Relaxed structures from a DFT study of the aqueous cleavage of the Si-O bond of SiH(OH)2-OSiH3 (a cluster model of hydrogen silsesquioxane) by OH⁻; 3 further explicit waters

They can include metastable forms and fragments. Learned potentials proposed many of the starting structures.

The reactants' complex (13 H, 7 O and 2 Si atoms, charge -1, singlet), relaxed in B3LYP-D4 in a continuum of water:
22
pbc="F F F"
O -1.035 -1.164 1.444
Si 0.519 -1.493 0.966
O 1.525 -0.269 1.109
O 0.442 -2.011 -0.618
Si -0.653 -2.342 -1.793
O 1.705 1.271 -1.003
O 0.796 1.852 2.474
O -1.66 1.493 1.25
O -0.927 1.812 -1.412
H -1.329 -0.219 1.371
H 0.912 -2.691 1.747
H 1.67 0.646 -0.207
H -1.599 -3.401 -1.358
H -1.436 -1.131 -2.15
H 0.082 -2.81 -2.993
H 2.112 0.756 -1.715
H 1.12 1.038 1.971
H 1.317 2.59 2.125
H -1.459 1.651 0.297
H -0.834 1.764 1.717
H -1.307 1.064 -1.897
H 0.039 1.595 -1.327

The products' complex (13 H, 7 O and 2 Si atoms, charge -1, singlet), relaxed in B3LYP-D4 in a continuum of water:
22
pbc="F F F"
O -2.756 -0.307 -0.116
Si -2.079 0.392 -1.444
O -0.913 -0.56 -2.087
O 1.003 -0.928 -0.392
Si 2.294 -1.88 -0.574
O -1.484 1.889 -1.09
O -0.086 1.428 2.668
O -0.799 -1.085 1.576
O 0.94 1.613 0.135
H -2.11 -0.628 0.575
H -3.157 0.577 -2.428
H -0.122 -0.761 -1.477
H 3.574 -1.107 -0.612
H 2.436 -2.871 0.537
H 2.243 -2.673 -1.842
H -0.587 1.914 -0.667
H -0.854 2.016 2.718
H 0.326 1.62 1.791
H -0.079 -1.104 0.883
H -0.611 -0.263 2.08
H 1.735 2.084 -0.155
H 1.085 0.632 -0.08

An intermediate (13 H, 7 O and 2 Si atoms, charge -1, singlet), relaxed in B3LYP-D4 in a continuum of water:
22
pbc="F F F"
O -0.14 0.266 2.081
Si -0.948 -0.452 0.651
O -1.353 1.108 0.092
O -1.676 -1.155 -0.812
Si -1.433 -2.526 -1.646
O 0.539 -1.166 0.23
O 2.119 1.679 1.8
O 0.926 2.592 -0.549
O 1.649 0.231 -1.957
H -0.757 0.725 2.669
H -1.929 -1.162 1.519
H -1.852 1.057 -0.737
H -1.27 -3.713 -0.758
H -2.613 -2.777 -2.519
H -0.235 -2.467 -2.53
H 1.229 -1.027 0.896
H 1.277 1.164 1.962
H 2.183 2.301 2.54
H 1.46 2.409 0.257
H 0.068 2.157 -0.339
H 1.281 -0.365 -1.27
H 1.475 1.122 -1.58
